Relaxed structures from a DFT study of the reaction Si-CH3 + HF → Si-F + CH4 of one molecule with one Si-CH3 bond in hydrogenated amorphous silicon carbide (SiC:H) with 42% H (modelled as Si40C44H60)

They can include metastable forms, forms that only their symmetry keeps from distorting, and reference structures, such as a clean host or a free molecule. Many lattices were held, and may come from another functional. Learned potentials proposed many of the starting structures, and made any amorphous part.

A cell of the film with the gas or its products, at a minimum along the reaction's path (44 C, 1 F, 61 H and 40 Si atoms), relaxed in r2SCAN+rVV10:
146
Lattice="11.4474 0.0899 0.2457 0.0923 10.924 -0.1013 0.2457 -0.1011 11.2469" pbc="T T T"
C 1.819 2.656 0.037
Si 2.95 1.213 0.21
C 3.369 5.513 0.392
H 6.321 9.368 0.357
H 2.875 9.713 0.377
C 2.177 10.558 0.434
Si 5.142 5.909 0.928
C 8.698 8.117 0.916
C 10.545 2.118 0.997
H 7.298 2.803 1
C 9.473 5.09 0.957
Si 10.533 8.732 0.955
H 10.486 5.467 1.154
H 4.835 7.322 1.24
F 4.009 1.702 1.347
H 2.855 5.503 1.367
H 11.382 7.584 1.385
H 4.935 10.453 1.421
Si 9.524 0.603 1.495
Si 0.686 2.628 1.607
H 5.22 3.668 1.75
H 9.012 4.908 1.942
Si 1.207 10.511 2.026
H 7.208 9.977 2.074
C 10.805 10.194 2.128
H 0.627 3.979 2.224
C 5.532 4.604 2.243
H 7.228 1.097 2.323
H 2.813 8.667 2.344
H 6.62 4.523 2.367
H 5.661 7.871 2.437
C 4.826 10.489 2.501
Si 7.814 8.752 2.596
C 8.22 1.173 2.781
C 1.274 1.327 2.825
H 6.755 6.603 2.848
H 3.86 10.897 2.779
H 8.429 2.244 2.892
H 4.909 9.492 2.91
H 5.507 0.204 3.025
C 2.054 9.122 2.987
H 2.323 1.54 3.067
C 6.449 7.611 3.139
H 1.365 8.324 3.261
H 10.741 7.962 3.506
H 8.65 6.229 3.599
H 3.338 5.142 3.678
H 0.73 1.442 3.767
Si 10.48 9.385 3.824
H 4.422 2.067 3.871
Si 4.697 4.563 3.915
H 2.557 9.446 3.9
H 7.869 3.588 3.997
H 10.594 4.432 4.09
H 0.819 6.848 4.071
C 8.678 9.434 4.164
Si 8.242 0.45 4.536
H 10.516 1.524 4.533
C 4.56 2.821 4.655
C 8.743 6.313 4.689
H 4.192 7.89 4.743
Si 5.597 7.396 4.81
H 4.849 9.966 4.812
C 0.404 6.559 5.034
C 7.691 3.553 5.078
Si 10.428 5.483 5.146
H 0.938 10.005 5.143
C 5.573 5.601 5.209
C 9.797 1.401 5.347
H 1.976 2.171 5.385
Si 8.419 8.018 5.435
Si 7.396 5.316 5.542
C 11.356 9.73 5.5
Si 6.145 2.557 5.605
H 1.171 5.99 5.563
C 6.706 0.754 5.741
H 2.675 5.174 5.658
Si 5.798 10.038 5.929
Si 3.194 2.76 6.001
Si 9.186 3.049 6.078
C 6.64 8.269 6.097
H 8.164 9.994 6.265
Si 11.345 8.069 6.417
C 3.046 4.553 6.475
Si 10.286 0.072 6.595
C 10.235 4.591 6.784
Si 4.8 5.034 6.848
C 9.57 7.789 6.944
C 8.721 10.44 7.075
H 0.832 2.802 7.286
C 5.743 3.423 7.28
Si 7.515 0.951 7.444
H 2.419 4.706 7.352
C 7.609 5.719 7.421
H 4.297 8.914 7.393
H 1.688 6.986 7.482
C 4.815 9.873 7.494
C 8.444 2.562 7.639
H 4.051 10.628 7.632
C 3.409 1.912 7.719
C 0.959 7.776 7.701
H 2.908 0.946 7.779
Si 9.362 6.092 7.752
Si 6.567 7.304 7.801
H 1.547 8.683 7.895
H 4.003 7.072 8
Si 7.292 3.996 8.102
Si 11.429 3.965 8.097
C 4.904 6.454 8.101
H 0.382 0.702 8.207
Si 8.883 9.018 8.184
H 2.738 2.572 8.296
H 0.824 5.011 8.278
C 10.794 0.46 8.351
Si 5.085 2.245 8.59
Si 9.65 1.89 8.853
C 6.442 0.847 8.99
Si 5.905 9.99 8.994
H 2.123 10.231 8.969
H 4.866 6.041 9.117
C 7.282 8.633 9.098
H 2.705 4.377 9.337
C 9.929 6.386 9.597
Si 11.587 7.472 9.603
Si 10.204 10.142 9.622
C 10.78 3.107 9.701
H 10.434 5.436 9.844
H 1.095 6.526 10.121
H 3.983 0.839 10.244
Si 7.936 1.215 10.227
C 5.009 3.2 10.221
H 6.605 6.457 10.192
H 5.052 9.744 10.184
Si 1.303 10.383 10.204
Si 6.766 4.027 10.324
Si 0.487 1.828 10.451
C 11.457 9.115 10.52
Si 3.285 3.903 10.616
H 5.203 2.435 10.981
C 6.911 5.787 11.009
Si 7.896 9.104 10.98
C 8.935 10.725 10.993
H 3.203 6.284 11.113
C 7.912 2.82 11.217
Si 8.789 6.331 11.277
Si 9.758 3.333 11.352

A cell of the film after the reaction, with the volatile product taken out (43 C, 1 F, 57 H and 40 Si atoms), relaxed in r2SCAN+rVV10:
141
Lattice="11.4474 0.0899 0.2457 0.0923 10.924 -0.1013 0.2457 -0.1011 11.2469" pbc="T T T"
C 1.892 2.573 0.095
Si 3.002 1.091 0.242
H 6.272 9.479 0.326
C 3.366 5.474 0.405
H 2.844 9.602 0.384
C 2.17 10.469 0.43
Si 5.135 5.888 0.933
C 8.627 8.14 0.927
C 10.567 2.119 1.006
H 7.319 2.793 0.994
C 9.465 5.097 0.958
Si 10.49 8.73 0.958
H 10.473 5.485 1.157
H 4.848 7.295 1.254
F 4.115 1.324 1.411
H 2.852 5.475 1.38
H 11.308 7.558 1.38
Si 9.539 0.606 1.497
Si 0.715 2.611 1.624
H 5.26 3.641 1.76
H 9.008 4.903 1.942
Si 1.228 10.493 2.037
H 7.09 10.035 2.12
C 10.816 10.182 2.133
H 0.656 3.976 2.209
H 7.233 1.105 2.336
C 5.542 4.588 2.252
H 6.63 4.533 2.39
H 3.032 8.874 2.47
H 5.484 8.163 2.557
Si 7.731 8.801 2.609
H 6.481 6.742 2.734
C 8.233 1.185 2.778
C 1.292 1.309 2.829
H 8.448 2.255 2.882
H 2.35 1.494 3.059
C 6.295 7.735 3.149
C 2.218 9.272 3.085
H 10.748 7.963 3.502
H 1.671 8.415 3.479
H 8.61 6.235 3.578
H 3.331 5.126 3.673
H 0.764 1.395 3.782
Si 10.471 9.38 3.82
H 4.434 2.05 3.877
Si 4.692 4.553 3.917
H 2.684 9.777 3.938
H 7.867 3.587 4
H 0.785 6.874 4.042
H 10.586 4.429 4.082
C 8.664 9.441 4.153
Si 8.258 0.469 4.531
H 10.536 1.542 4.542
H 5.062 9.949 4.561
C 4.56 2.81 4.66
C 8.725 6.318 4.668
Si 5.551 7.413 4.847
H 4.141 7.899 4.901
C 0.395 6.567 5.011
C 7.689 3.561 5.081
Si 10.418 5.489 5.13
H 0.932 9.992 5.133
C 5.562 5.604 5.205
C 9.811 1.412 5.35
H 1.98 2.151 5.395
Si 8.411 8.016 5.423
Si 7.385 5.324 5.535
H 1.173 5.996 5.52
C 11.348 9.726 5.498
Si 6.149 2.561 5.607
C 6.728 0.769 5.73
H 2.662 5.161 5.668
Si 5.838 10.043 5.832
Si 3.196 2.746 6.01
Si 9.189 3.058 6.081
C 6.647 8.269 6.093
H 8.18 10.003 6.25
Si 11.336 8.065 6.413
C 3.043 4.54 6.48
Si 10.294 0.075 6.595
C 10.235 4.602 6.78
Si 4.795 5.032 6.848
C 9.56 7.788 6.934
C 8.727 10.445 7.069
H 0.832 2.806 7.269
C 5.739 3.421 7.287
H 4.283 8.94 7.284
Si 7.524 0.956 7.438
H 2.424 4.69 7.363
C 7.6 5.72 7.416
C 4.805 9.899 7.365
H 1.664 6.958 7.481
H 4.046 10.659 7.501
C 8.453 2.568 7.645
C 3.406 1.911 7.737
Si 9.352 6.095 7.747
C 0.942 7.754 7.702
H 2.89 0.954 7.825
Si 6.562 7.308 7.795
H 1.541 8.655 7.896
H 3.996 7.087 7.971
Si 7.29 3.996 8.104
Si 11.434 3.966 8.093
C 4.893 6.465 8.089
H 0.39 0.69 8.214
Si 8.872 9.019 8.173
H 2.752 2.594 8.306
H 0.827 5.012 8.278
C 10.802 0.453 8.354
Si 5.088 2.234 8.597
Si 9.665 1.888 8.856
Si 5.876 9.989 8.911
C 6.441 0.838 8.975
H 2.106 10.191 8.968
H 4.844 6.064 9.11
C 7.261 8.644 9.078
H 2.7 4.307 9.378
C 9.905 6.384 9.599
Si 11.567 7.455 9.605
Si 10.194 10.133 9.617
C 10.813 3.095 9.711
H 10.399 5.428 9.846
H 1.075 6.508 10.124
H 4.97 9.702 10.052
H 3.999 0.779 10.243
Si 7.943 1.21 10.22
H 6.585 6.437 10.19
Si 1.295 10.339 10.209
C 5.027 3.158 10.251
Si 6.772 4.01 10.329
Si 0.523 1.797 10.473
C 11.429 9.094 10.521
Si 3.304 3.843 10.652
H 5.222 2.377 10.999
C 6.896 5.77 11.008
Si 7.852 9.137 10.969
C 8.94 10.727 10.99
H 3.194 6.232 11.111
C 7.933 2.814 11.212
Si 8.757 6.335 11.285
Si 9.78 3.333 11.354

A cell of the film after the reaction, with the volatile product taken out (43 C, 1 F, 57 H and 40 Si atoms), relaxed in r2SCAN+rVV10:
141
Lattice="11.4474 0.0899 0.2457 0.0923 10.924 -0.1013 0.2457 -0.1011 11.2469" pbc="T T T"
C 1.895 2.563 0.121
Si 3.002 1.075 0.227
H 6.264 9.494 0.333
C 3.362 5.473 0.422
H 2.848 9.585 0.369
C 2.174 10.453 0.416
Si 5.132 5.898 0.94
C 8.613 8.145 0.931
C 10.57 2.12 1.024
H 7.316 2.799 1.004
C 9.461 5.104 0.971
Si 10.471 8.73 0.959
H 10.468 5.494 1.174
H 4.846 7.307 1.252
F 4.149 1.28 1.368
H 2.855 5.47 1.401
H 11.282 7.553 1.378
Si 9.532 0.609 1.502
Si 0.727 2.572 1.657
H 5.259 3.654 1.769
H 9.001 4.911 1.954
Si 1.22 10.447 2.017
H 7.086 10.046 2.127
C 10.803 10.179 2.129
H 7.229 1.115 2.345
H 0.681 3.92 2.283
C 5.542 4.602 2.26
H 2.153 8.188 2.313
H 6.63 4.546 2.399
H 5.475 8.17 2.564
Si 7.725 8.81 2.616
H 6.475 6.753 2.745
C 1.311 1.244 2.844
C 8.23 1.193 2.785
H 8.448 2.263 2.888
C 2.187 9.106 2.916
H 3.231 9.45 2.914
H 2.372 1.43 3.06
C 6.287 7.747 3.157
H 10.759 7.974 3.51
H 8.609 6.249 3.587
H 3.331 5.143 3.682
H 0.794 1.328 3.803
Si 10.471 9.389 3.825
H 4.432 2.065 3.883
Si 4.691 4.569 3.925
H 1.935 8.843 3.941
H 7.867 3.599 4.008
H 10.59 4.448 4.088
H 0.803 6.923 4.059
C 8.663 9.45 4.159
Si 8.257 0.48 4.538
H 10.538 1.555 4.55
H 5.051 9.963 4.573
C 4.558 2.825 4.665
C 8.725 6.331 4.676
Si 5.548 7.426 4.856
H 4.137 7.911 4.917
C 0.4 6.592 5.016
C 7.689 3.574 5.089
Si 10.425 5.509 5.135
H 0.922 10.031 5.148
C 5.562 5.617 5.214
C 9.81 1.425 5.356
H 1.973 2.179 5.392
Si 8.409 8.029 5.431
Si 7.385 5.336 5.543
H 1.175 6.019 5.529
C 11.344 9.744 5.508
Si 6.147 2.574 5.613
C 6.725 0.782 5.736
H 2.659 5.182 5.681
Si 5.833 10.057 5.841
Si 3.191 2.764 6.012
Si 9.19 3.073 6.088
C 6.644 8.282 6.101
H 8.177 10.017 6.253
Si 11.334 8.08 6.424
C 3.043 4.556 6.489
Si 10.287 0.089 6.604
C 10.238 4.617 6.786
Si 4.795 5.044 6.856
C 9.557 7.801 6.942
C 8.721 10.458 7.074
H 0.83 2.815 7.28
C 5.737 3.433 7.295
H 4.279 8.952 7.293
Si 7.521 0.97 7.445
H 2.425 4.702 7.375
C 7.598 5.731 7.424
C 4.802 9.911 7.375
H 1.657 6.963 7.487
H 4.043 10.671 7.512
C 3.402 1.923 7.736
C 8.454 2.581 7.653
C 0.939 7.761 7.712
H 2.887 0.965 7.819
Si 9.35 6.106 7.754
Si 6.559 7.32 7.803
H 1.541 8.658 7.913
H 3.994 7.099 7.977
Si 7.288 4.007 8.112
Si 11.433 3.976 8.105
C 4.891 6.477 8.097
H 0.386 0.699 8.223
Si 8.866 9.032 8.179
H 2.747 2.603 8.309
H 0.827 5.02 8.293
C 10.797 0.464 8.363
Si 5.083 2.245 8.601
Si 9.663 1.899 8.866
Si 5.873 10.002 8.919
C 6.438 0.851 8.98
H 2.084 10.192 8.955
H 4.84 6.076 9.118
C 7.255 8.655 9.085
H 2.687 4.299 9.403
C 9.9 6.389 9.607
Si 11.561 7.459 9.613
Si 10.186 10.143 9.623
C 10.815 3.1 9.727
H 10.393 5.432 9.852
H 1.07 6.517 10.135
H 4.971 9.718 10.063
H 3.958 0.786 10.2
Si 7.939 1.219 10.227
H 6.584 6.44 10.194
Si 1.289 10.336 10.206
C 5.024 3.159 10.26
Si 6.77 4.013 10.338
Si 0.524 1.798 10.489
C 11.417 9.097 10.525
Si 3.301 3.839 10.675
H 5.223 2.372 11.001
C 6.892 5.774 11.013
Si 7.842 9.145 10.975
C 8.933 10.734 10.996
H 3.179 6.227 11.13
C 7.934 2.82 11.223
Si 8.751 6.339 11.292
Si 9.783 3.338 11.371

A cell of the film with the gas or its products, at a minimum along the reaction's path (44 C, 1 F, 61 H and 40 Si atoms), relaxed in r2SCAN+rVV10:
146
Lattice="11.3069 0.6532 0.2007 0.643 11.8084 0.0345 0.1989 0.0314 11.1319" pbc="T T T"
Si 8.965 5.281 0.317
C 4.029 2.909 0.396
H 11.159 6.199 0.514
H 3.026 10.466 0.484
C 10.294 12.188 0.533
H 3.627 1.924 0.622
H 1.657 6.155 0.646
C 7.185 2.297 0.744
Si 9.098 2.166 0.77
Si 5.719 5.479 0.904
H 5.45 6.95 0.894
Si 1.463 8.563 0.86
C 10.863 9.297 1.03
Si 6.57 0.606 1.202
C 10.352 6.117 1.252
H 1.587 4.419 1.386
C 7.469 5.155 1.585
H 5.559 10.275 1.614
H 5.227 0.739 1.784
Si 3.999 4.111 1.803
C 8.202 8.271 1.821
H 10.73 5.469 2.049
Si 10.088 7.848 2.011
Si 10.066 10.955 1.978
H 3.042 1.09 2.155
Si 7.524 3.379 2.258
C 2.229 4.557 2.26
C 9.321 2.84 2.495
C 8.231 11.438 2.507
H 10.113 3.585 2.578
C 2.166 8.549 2.582
H 2.111 5.566 2.653
Si 7.579 6.674 2.65
C 5.634 9.999 2.676
H 2.813 7.681 2.768
H 5.032 9.093 2.762
H 2.768 9.45 2.751
H 1.888 3.853 3.027
Si 7.507 9.755 2.978
C 3.462 1.132 3.163
H 0.473 6.248 3.243
H 9.417 2.119 3.308
Si 4.641 2.643 3.421
H 5.351 5.9 3.455
C 6.554 2.523 3.562
H 8.697 6.461 3.619
H 5.428 7.646 3.609
C 6.02 6.737 3.695
C 11.024 7.644 3.747
C 10.92 10.709 3.724
H 2.608 1.332 3.834
Si 0.745 8.579 3.774
Si 4.865 11.326 3.801
Si 7.114 0.771 4.024
H 11.527 11.603 3.962
H 8.09 4.921 4.525
H 3.817 10.606 4.592
H 3.31 5.622 4.761
H 0.956 4.259 4.938
C 8.06 9.67 4.877
C 6.174 11.954 4.944
H 9.317 1.339 5.125
H 1.322 8.725 5.14
C 4.53 3.225 5.186
Si 6.426 3.379 5.219
Si 9.663 10.713 5.184
C 8.485 0.652 5.317
Si 6.622 6.519 5.437
C 7.497 4.873 5.455
Si 10.421 7.201 5.576
H 1.5 2.77 5.671
Si 3.279 4.474 5.72
C 1.5 3.86 5.806
Si 8.306 8.052 5.807
Si 4.911 1.547 6.019
Si 6.74 10.539 6.001
H 2.655 0.738 6.119
H 9.508 3.362 6.095
H 11.499 7.924 6.298
H 5.648 9.547 6.259
H 5.503 6.594 6.412
C 6.559 2.166 6.605
Si 8.841 4.545 6.719
C 3.395 0.947 6.902
H 3.644 5.07 7.027
C 10.196 5.837 7.035
H 10.957 9.538 6.972
C 10.238 10.359 6.963
H 0.799 11.751 7.002
Si 7.804 0.882 7.067
H 11.146 2.546 7.269
Si 0.449 4.202 7.344
H 2.672 8.086 7.444
H 4.194 11.81 7.459
H 2.956 1.674 7.588
C 7.459 11.179 7.647
C 8.376 8.167 7.679
H 5.486 4.306 7.791
Si 6.442 3.198 8.04
Si 11.065 11.685 7.987
H 7.403 7.939 8.126
Si 8.768 9.882 8.097
C 11.135 3.189 8.153
H 11.509 8.468 8.205
C 8.091 4.028 8.349
H 6.564 6.286 8.285
Si 9.683 7.034 8.519
C 2.784 7.981 8.535
H 3.169 10.703 8.528
H 0.585 2.111 8.629
C 9.024 1.026 8.655
H 2.507 4.331 8.708
H 3.843 7.747 8.723
C 1.548 4.863 8.782
H 4.633 2.184 9.016
Si 9.482 2.941 9.028
C 11.236 7.924 9.124
C 5.699 2.003 9.223
H 5.206 11.261 9.243
Si 6.521 11.952 9.178
Si 7.327 5.496 9.275
Si 1.648 6.67 9.3
Si 2.358 9.684 9.257
H 2.841 0.297 9.421
C 11.872 10.812 9.406
H 1.052 4.432 9.673
F 2.848 1.147 9.832
H 5.051 4.93 9.848
C 9.145 9.796 9.941
C 8.653 6.557 10.1
Si 10.87 9.387 10.209
H 0.724 0.825 10.26
Si 9.189 11.66 10.286
C 6.011 4.767 10.361
Si 0.872 11.291 10.649
H 3.644 3.319 10.675
H 6.734 8.559 10.658
Si 5.955 2.912 10.801
C 9.825 3.587 10.786
C 7.375 11.591 10.767
H 10.921 3.688 10.865
Si 8.187 8.351 10.931
H 7.189 10.536 10.966
C 2.153 6.985 11.1
H 3.259 6.984 11.116
C 2.326 10.126 11.113

A cell of the film with the gas or its products, at a minimum along the reaction's path (44 C, 1 F, 61 H and 40 Si atoms), relaxed in r2SCAN+rVV10:
146
Lattice="11.3069 0.6532 0.2007 0.643 11.8084 0.0345 0.1989 0.0314 11.1319" pbc="T T T"
Si 8.955 5.283 0.314
C 4.02 2.924 0.399
H 11.149 6.198 0.515
H 3.025 10.448 0.459
C 10.297 12.188 0.524
H 3.612 1.943 0.628
C 7.178 2.3 0.74
H 1.635 6.148 0.663
Si 9.095 2.166 0.765
Si 1.455 8.56 0.849
Si 5.711 5.488 0.904
H 5.448 6.959 0.892
C 10.854 9.299 1.022
Si 6.561 0.61 1.198
C 10.34 6.118 1.251
H 1.574 4.419 1.4
C 7.46 5.157 1.584
H 5.542 10.282 1.615
H 5.213 0.741 1.769
Si 3.99 4.123 1.806
C 8.191 8.275 1.818
Si 10.078 7.851 2.005
Si 10.06 10.957 1.969
H 10.714 5.47 2.05
H 3.028 1.095 2.153
Si 7.516 3.38 2.256
C 2.219 4.559 2.27
C 9.312 2.84 2.491
C 8.219 11.443 2.502
H 10.105 3.585 2.576
Si 7.57 6.677 2.648
C 2.154 8.554 2.574
H 2.098 5.566 2.668
H 2.751 9.459 2.741
C 5.62 10.006 2.677
H 2.807 7.692 2.763
H 5.018 9.099 2.763
H 1.887 3.851 3.038
Si 7.495 9.759 2.973
C 3.45 1.139 3.16
H 0.459 6.25 3.239
H 9.409 2.118 3.303
Si 4.629 2.65 3.421
H 5.339 5.905 3.451
C 6.542 2.528 3.559
H 8.685 6.466 3.619
H 5.419 7.652 3.603
C 6.009 6.742 3.691
C 11.012 7.647 3.743
C 10.907 10.712 3.717
H 2.597 1.34 3.833
Si 0.734 8.582 3.767
Si 4.849 11.332 3.802
Si 7.1 0.776 4.021
H 11.514 11.605 3.956
H 8.074 4.926 4.523
H 3.799 10.614 4.592
H 3.306 5.631 4.772
H 0.947 4.278 4.936
C 8.046 9.675 4.873
C 6.158 11.96 4.946
H 9.305 1.341 5.118
H 1.31 8.727 5.134
C 4.517 3.227 5.188
Si 6.413 3.382 5.218
Si 9.651 10.715 5.177
C 8.473 0.654 5.311
Si 6.608 6.524 5.434
C 7.481 4.878 5.452
Si 10.409 7.206 5.571
H 1.484 2.78 5.656
Si 3.268 4.478 5.725
C 1.487 3.869 5.801
Si 8.293 8.056 5.803
Si 4.895 1.552 6.027
Si 6.725 10.543 5.996
H 9.488 3.365 6.088
H 2.616 0.821 6.169
H 11.487 7.927 6.293
H 5.636 9.55 6.261
H 5.489 6.601 6.409
C 6.548 2.171 6.605
Si 8.826 4.55 6.714
C 3.388 0.963 6.938
H 3.63 5.065 7.037
C 10.182 5.84 7.029
H 10.942 9.538 6.968
C 10.224 10.361 6.957
H 0.781 11.754 6.983
Si 7.799 0.888 7.06
H 11.115 2.546 7.247
Si 0.433 4.199 7.34
H 2.656 8.031 7.446
H 4.154 11.798 7.448
C 7.448 11.183 7.643
H 2.989 1.668 7.672
C 8.361 8.171 7.675
H 5.473 4.311 7.791
Si 6.434 3.207 8.037
Si 11.058 11.685 7.978
C 11.117 3.183 8.135
H 7.388 7.943 8.122
Si 8.76 9.883 8.094
H 11.51 8.453 8.2
C 8.08 4.033 8.348
H 6.553 6.289 8.281
Si 9.669 7.037 8.514
C 2.762 7.937 8.538
H 3.189 10.614 8.452
C 9.015 1.028 8.649
H 0.572 2.093 8.599
H 2.481 4.312 8.714
H 3.821 7.709 8.731
C 1.52 4.841 8.791
H 4.625 2.199 9.011
Si 9.473 2.942 9.022
C 11.223 7.919 9.12
C 5.688 2.014 9.224
Si 2.361 9.665 9.225
H 5.212 11.279 9.236
Si 6.55 11.973 9.167
Si 7.317 5.502 9.274
Si 1.627 6.646 9.309
C 11.868 10.81 9.39
H 3.543 0.287 9.683
H 1.022 4.398 9.673
H 5.041 4.936 9.849
C 9.139 9.798 9.936
F 2.903 0.918 10.007
C 8.642 6.56 10.097
H 0.715 0.838 10.249
Si 10.867 9.39 10.198
Si 9.192 11.661 10.284
C 6.002 4.774 10.361
Si 0.887 11.294 10.628
H 3.635 3.331 10.677
H 6.727 8.565 10.653
Si 5.946 2.922 10.806
C 9.817 3.589 10.78
C 7.372 11.595 10.762
H 10.913 3.69 10.858
Si 8.179 8.353 10.928
H 7.181 10.54 10.954
C 2.133 6.968 11.108
H 3.238 6.962 11.119
C 2.325 10.109 11.088

A cell of the film with the gas or its products, at a minimum along the reaction's path (44 C, 1 F, 61 H and 40 Si atoms), relaxed in r2SCAN+rVV10:
146
Lattice="11.3069 0.6532 0.2007 0.643 11.8084 0.0345 0.1989 0.0314 11.1319" pbc="T T T"
C 4.055 2.925 0.436
Si 8.985 5.344 0.382
H 11.176 6.248 0.547
H 3.074 10.483 0.543
H 3.665 1.927 0.646
C 10.365 12.263 0.586
H 1.672 6.183 0.719
Si 9.145 2.23 0.84
C 7.227 2.357 0.804
Si 1.502 8.598 0.929
Si 5.73 5.525 0.974
H 5.444 6.992 0.972
C 10.905 9.362 1.086
Si 6.615 0.668 1.267
C 10.383 6.172 1.302
H 1.595 4.408 1.42
H 5.727 10.366 1.575
C 7.484 5.216 1.654
H 5.283 0.825 1.866
Si 4.008 4.126 1.853
C 8.254 8.325 1.875
Si 10.133 11.024 2.04
H 10.773 5.523 2.092
Si 10.13 7.901 2.059
H 3.022 1.152 2.236
Si 7.555 3.436 2.321
C 2.229 4.543 2.3
C 9.352 2.905 2.568
C 5.742 10.069 2.632
C 8.289 11.509 2.57
H 10.14 3.656 2.653
H 2.094 5.546 2.704
Si 7.604 6.741 2.711
C 2.202 8.562 2.651
H 5.123 9.17 2.671
H 2.828 7.68 2.837
H 2.823 9.449 2.826
Si 7.579 9.809 3.017
H 1.892 3.826 3.058
C 3.496 1.161 3.221
H 0.495 6.283 3.306
H 9.45 2.186 3.382
Si 4.667 2.673 3.478
H 5.344 6.022 3.5
C 6.583 2.574 3.623
H 8.715 6.524 3.685
H 5.481 7.764 3.683
C 6.042 6.833 3.754
C 11.049 7.684 3.802
Si 0.779 8.609 3.835
C 10.966 10.755 3.8
Si 4.931 11.343 3.772
H 2.683 1.331 3.95
Si 7.146 0.82 4.093
H 11.581 11.64 4.052
H 3.912 10.481 4.402
H 8.108 4.992 4.583
H 3.28 5.604 4.787
C 8.092 9.724 4.931
H 0.973 4.009 5.016
C 6.168 11.985 5.015
H 9.328 1.397 5.206
H 1.349 8.713 5.202
C 4.548 3.239 5.254
Si 6.462 3.441 5.271
Si 9.697 10.761 5.254
C 8.506 0.696 5.393
H 2.409 11.738 5.418
C 7.515 4.943 5.512
Si 6.639 6.589 5.496
Si 10.445 7.254 5.632
Si 3.285 4.486 5.78
C 1.545 3.799 5.931
Si 8.333 8.107 5.868
H 1.646 2.704 5.972
Si 5.008 1.609 6.079
Si 6.761 10.574 6.066
H 9.519 3.422 6.155
H 5.687 9.56 6.31
C 2.647 11.218 6.35
H 11.506 7.994 6.358
H 2.006 10.336 6.418
H 3.684 10.899 6.354
H 5.519 6.655 6.47
C 6.619 2.232 6.657
Si 8.862 4.61 6.78
C 10.245 10.412 7.042
H 11.174 0.828 7.14
Si 7.822 0.925 7.148
H 3.669 5.123 7.061
C 10.23 5.892 7.092
H 10.977 9.604 7.072
F 3.92 1.176 7.184
H 2.477 11.882 7.188
H 11.132 2.617 7.345
Si 0.469 4.242 7.425
H 2.716 8.114 7.524
C 8.398 8.22 7.743
C 7.462 11.227 7.715
H 5.504 4.361 7.834
Si 6.468 3.263 8.094
Si 11.028 11.777 8.055
C 11.128 3.245 8.238
H 7.427 7.977 8.184
Si 8.781 9.936 8.166
H 11.565 8.514 8.254
C 8.106 4.102 8.41
H 6.568 6.354 8.363
Si 9.717 7.099 8.581
C 2.817 8.015 8.617
H 0.581 2.148 8.7
H 3.379 10.703 8.7
C 8.995 1.09 8.756
H 2.536 4.391 8.762
H 3.874 7.779 8.812
C 1.571 4.911 8.853
H 4.669 2.252 9.068
Si 9.479 3.001 9.105
C 11.274 7.996 9.181
Si 6.513 12.015 9.248
C 5.734 2.071 9.28
Si 7.347 5.565 9.343
Si 2.445 9.748 9.319
H 5.162 11.416 9.334
Si 1.675 6.718 9.373
C 11.947 10.926 9.433
H 1.092 4.469 9.748
H 5.075 4.979 9.912
C 9.188 9.869 10.004
C 8.682 6.619 10.161
Si 10.926 9.48 10.252
H 0.947 0.876 10.389
C 6.035 4.822 10.43
Si 9.206 11.732 10.357
H 3.677 3.348 10.716
H 6.781 8.625 10.724
Si 0.967 11.358 10.709
C 7.394 11.652 10.836
Si 5.997 2.966 10.858
C 9.843 3.656 10.855
H 10.939 3.771 10.908
Si 8.234 8.416 10.993
H 7.21 10.596 11.036
C 2.175 7.012 11.176
H 3.28 7.005 11.192
C 2.364 10.146 11.189
